Relaxed surfaces of LiOH2Cl (Pmma)

Miller indices refer to the conventional cell with roughly a = 5.7 Å, b = 3.8 Å, c = 5.0 Å. A slab's termination, or an adsorbate's site, needn't be the most stable one. Unless it was free, the lattice is the bulk crystal's, which may come from another functional.

A (011) slab (8 Cl, 16 H, 8 Li and 8 O atoms), relaxed in r2SCAN+rVV10:
40
Lattice="5.7473 0 0 0 6.2852 0 0 0 26.1468" pbc="T T F"
O 1.58 5.424 7.388
H 1.511 4.46 7.514
Li 0.206 0.338 7.636
Cl 1.098 2.396 7.812
H 2.403 5.696 7.829
H 4.759 3.075 8.411
Cl 4.144 0.135 9.049
O 4.227 3.304 9.195
H 4.185 4.283 9.201
Li 2.613 2.322 9.767
Li 5.639 2.51 10.435
H 1.272 0.209 10.518
O 1.332 1.15 10.78
Cl 1.394 4.312 10.901
H 4.263 5.644 11.2
H 1.471 1.077 11.747
O 4.248 5.642 12.174
Cl 4.233 2.474 12.349
H 4.218 0.311 12.39
Li 2.81 4.496 12.997
Li 5.684 4.621 13.15
Cl 1.36 0.358 13.798
H 1.344 2.521 13.757
O 1.374 3.475 13.973
H 4.344 1.755 14.399
H 1.39 3.473 14.947
Cl 4.268 4.805 15.246
O 4.206 1.682 15.366
H 4.146 2.622 15.628
Li 2.766 0.322 15.712
Li 5.487 0.509 16.38
H 1.311 4.834 16.946
O 1.353 5.813 16.952
Cl 1.27 2.697 17.098
H 1.886 6.042 17.735
Cl 3.972 0.436 18.335
H 5.276 3.421 18.318
Li 3.08 2.494 18.511
H 4.385 4.657 18.633
O 4.454 3.693 18.758

A (011) slab (8 Cl, 16 H, 8 Li and 8 O atoms), relaxed in r2SCAN+rVV10:
40
Lattice="5.7473 0 0 0 6.2852 0 0 0 26.7597" pbc="T T F"
H 4.31 5.495 7.095
H 4.31 0.452 8.029
O 4.31 5.755 8.022
Cl 4.31 2.703 8.091
Li 2.953 4.634 9.118
Li 5.668 4.634 9.118
H 1.437 2.524 9.205
Cl 1.437 0.257 9.635
O 1.437 3.422 9.586
H 4.31 1.791 10.027
H 1.437 3.242 10.55
O 4.31 1.668 11.004
Cl 4.31 4.809 11.125
H 4.31 2.592 11.311
Li 0.031 0.576 11.8
Li 2.842 0.576 11.8
H 1.437 4.777 12.419
Cl 1.437 2.587 12.634
O 1.437 5.724 12.66
H 4.31 3.986 13.126
H 1.437 5.683 13.634
Cl 4.31 0.797 14.126
O 4.31 3.945 14.1
H 4.31 4.892 14.341
Li 2.905 2.809 14.96
Li 5.716 2.809 14.96
H 1.437 0.792 15.449
Cl 1.437 4.861 15.635
O 1.437 1.716 15.756
H 4.31 0.142 16.21
H 1.437 1.593 16.733
Cl 4.31 3.127 17.124
O 4.31 6.247 17.174
H 4.31 0.861 17.554
Li 0.079 5.035 17.642
Li 2.794 5.035 17.642
Cl 1.437 0.681 18.668
H 1.437 2.932 18.731
O 1.437 3.914 18.738
H 1.437 4.174 19.665

A (211) slab (10 Cl, 20 H, 10 Li and 10 O atoms), relaxed in r2SCAN+rVV10:
50
Lattice="6.2852 0 0 -1.7268 8.3399 0 0 0 23.6329" pbc="T T F"
H 4.382 7.222 7.037
O 3.489 6.866 7.143
H 3.52 1.864 7.277
Cl 0.25 6.182 7.258
H 3.651 5.979 7.492
Li 1.934 7.68 7.792
O 3.116 1.265 7.916
H 2.143 1.424 7.874
Cl 0.029 1.589 7.983
Li -0.032 3.93 8.023
Cl 4.187 4.302 9.2
H 2.043 4.636 9.254
H 0.65 0.02 9.482
O 1.132 4.394 9.511
Li 4.036 1.719 9.707
Li -0.085 5.974 9.711
O -1.104 7.641 10.144
H 1.282 3.699 10.181
Cl 2.055 7.545 10.25
H 4.222 7.494 10.26
H -0.165 2.299 11.155
O 5.169 2.154 11.317
Cl 2.057 2.115 11.36
H 2.825 6.058 11.643
Li 4.006 3.751 11.816
Li 0 7.921 11.816
H 5.187 1.445 11.99
O 2.843 5.349 12.316
Cl -0.33 5.388 12.273
H 1.892 5.204 12.478
H 3.79 0.009 13.373
Cl 4.23 8.297 13.383
H 0.445 3.804 13.452
O 1.104 8.202 13.489
Li 1.812 1.529 13.922
Li 3.976 5.784 13.926
O 0.595 3.108 14.122
H 1.077 7.483 14.151
H -0.316 2.867 14.379
Cl 3.825 3.2 14.433
Li 1.759 3.573 15.61
Cl 1.697 5.914 15.65
O 4.896 6.237 15.717
H -0.417 6.079 15.759
Li 4.351 8.163 15.841
H 4.361 1.524 16.141
Cl 1.476 1.321 16.375
H 4.492 5.639 16.356
O 4.523 0.637 16.49
H 3.63 0.281 16.596

A (210) slab (10 Cl, 20 H, 10 Li and 10 O atoms), relaxed in r2SCAN+rVV10 with the first 18 atoms held:
50
Lattice="5.0178 0 0 0 9.5044 0 0 0 24.8171" pbc="T T F"
Li 0 0.461 10.921
Cl 3.883 2.837 10.921
Li 0 5.213 10.921
Cl 1.135 7.589 10.921
H 2.014 1.933 11.607
H 3.004 6.685 11.607
O 1.396 1.33 12.065
O 3.622 6.082 12.065
H 2.014 0.727 12.523
H 3.004 5.479 12.523
Li 0 2.199 13.21
Cl 1.135 4.575 13.21
Li 0 6.951 13.21
Cl 3.883 9.327 13.21
H 3.004 3.67 13.896
H 2.014 8.423 13.896
O 3.622 3.067 14.354
O 1.396 7.82 14.354
H 3.319 3.948 7.325
H 1.699 8.7 7.325
O 3.67 3.054 7.431
O 1.348 7.806 7.431
H 2.905 2.49 7.638
H 2.113 7.243 7.638
Cl 1.273 1.207 8.626
Cl 3.745 5.959 8.626
Li 0.008 3.177 8.788
Li 5.009 7.93 8.788
H 3.099 0.302 9.281
H 1.919 5.054 9.281
O 1.352 4.373 9.704
O 3.666 9.126 9.704
H 2.017 3.799 10.132
H 3.001 8.552 10.132
H 3.01 2.463 14.813
H 2.008 7.215 14.813
Cl 1.094 1.547 15.472
Cl 3.924 6.299 15.472
Li 0.015 3.894 15.568
Li 5.003 8.646 15.568
H 2.812 0.529 16.158
H 2.205 5.281 16.158
O 3.503 0.026 16.635
O 1.514 4.778 16.635
H 2.047 4.145 17.158
H 2.971 8.897 17.158
Li 4.834 1.155 17.506
Li 0.184 5.907 17.506
Cl 4.06 3.393 17.808
Cl 0.958 8.145 17.808

A (111) slab (16 Cl, 32 H, 16 Li and 16 O atoms), relaxed in r2SCAN+rVV10 with the first 34 atoms held:
80
Lattice="6.8817 0 0 2.7183 11.861 0 0 0 24.7583" pbc="T T F"
H 6.416 0.065 10.912
H 4.335 5.995 10.912
Cl 2.559 1.146 10.978
Li 7.2 2.527 11.042
O 1.518 4.13 10.967
Cl 7.359 7.076 10.978
Li 5.118 8.458 11.042
O 6.318 10.06 10.967
O 6 0.925 11.117
Cl 4.959 3.909 11.105
O 3.918 6.856 11.117
Cl 2.877 9.84 11.105
H 7.984 4.99 11.172
H 5.902 10.92 11.172
H 5.584 0.739 11.982
H 3.502 6.669 11.982
Li 2.718 3.37 12.379
Li 7.518 9.3 12.379
H 1.935 0.07 12.777
H 6.735 6.001 12.777
H 4.335 1.75 13.586
O 6.318 5.814 13.641
H 2.253 7.68 13.586
O 4.237 11.745 13.641
Cl 7.359 2.83 13.653
Li 5.118 4.212 13.716
Cl 5.277 8.761 13.653
Li 3.037 10.143 13.716
H 1.102 0.744 13.846
O 3.918 2.61 13.792
Cl 2.877 5.594 13.78
H 5.902 6.675 13.846
O 8.718 8.54 13.792
Cl 7.677 11.524 13.78
H 1.963 7.935 7.337
H 4.232 2.345 7.495
Li 6.561 0.074 7.798
O 5.974 5.3 7.991
H 8.002 9.051 8.036
H 5.012 5.271 8.133
O 8.308 8.126 8.116
Cl 7.214 11.186 8.112
O 3.613 2.373 8.233
H 3.261 3.303 8.25
H 6.313 4.411 8.172
H 4.402 10.248 8.2
Cl 2.67 5.254 8.341
Cl 6.992 2.197 8.401
Cl 4.856 8.256 8.463
O 3.953 11.082 8.489
Li 2.36 0.88 8.613
Li 6.797 6.882 8.603
H 3.654 10.801 9.387
Li 2.754 7.438 9.606
Li 4.741 1.909 9.876
H 1.96 4.329 10.108
H 6.714 10.213 10.087
H 3.522 2.457 14.671
H 8.277 8.341 14.65
Li 5.495 10.761 14.882
Li 7.483 5.232 15.152
H 6.583 1.869 15.371
Li 7.877 11.79 16.145
Li 3.439 5.788 16.155
O 6.284 1.588 16.269
Cl 5.381 4.414 16.295
Cl 7.566 7.416 16.417
Cl 3.244 10.473 16.357
H 6.975 9.367 16.509
O 6.624 10.297 16.525
Cl 3.022 1.484 16.646
H 5.835 2.422 16.558
O 1.929 4.544 16.643
H 5.224 7.399 16.625
H 3.924 8.259 16.587
H 2.234 3.619 16.722
O 4.262 7.37 16.767
Li 0.957 0.735 16.96
H 6.005 10.325 17.263
H 1.392 4.735 17.421

A (201) slab (10 Cl, 20 H, 10 Li and 10 O atoms), relaxed in r2SCAN+rVV10:
50
Lattice="3.7849 0 0 0 11.5649 0 0 0 25.4" pbc="T T F"
O 0 4.742 7.218
Cl 1.892 10.442 7.161
H 0.75 5.332 7.412
H 3.035 5.332 7.412
Li 0 9.055 7.736
H 0.754 0.499 7.901
H 3.031 0.499 7.901
Li 0 3.031 8.022
O 0 1.062 8.193
Cl 1.892 7.035 8.318
Cl 1.892 3.166 9.531
O 0 9.201 9.707
H 0.759 9.72 10.032
H 3.025 9.72 10.032
Li 0 7.25 10.057
Li 0 1.374 10.219
H 0.758 4.835 10.454
H 3.027 4.835 10.454
O 0 5.374 10.747
Cl 1.892 11.374 10.913
Cl 1.892 7.556 12.043
O 0 1.995 12.135
H 0.756 2.538 12.438
H 3.029 2.538 12.438
Li 0 0.07 12.7
Li 0 5.852 12.7
H 0.756 9.167 12.962
H 3.029 9.167 12.962
O 0 9.71 13.265
Cl 1.892 4.149 13.357
Cl 1.892 0.331 14.487
O 0 6.331 14.653
H 0.758 6.87 14.946
H 3.027 6.87 14.946
Li 0 10.331 15.181
Li 0 4.455 15.343
H 0.759 1.985 15.368
H 3.025 1.985 15.368
O 0 2.504 15.693
Cl 1.892 8.539 15.869
Cl 1.892 4.67 17.082
O 0 10.643 17.207
Li 0 8.674 17.378
H 0.754 11.206 17.499
H 3.031 11.206 17.499
Li 0 2.65 17.664
H 0.75 6.372 17.988
H 3.035 6.372 17.988
Cl 1.892 1.263 18.239
O 0 6.963 18.182
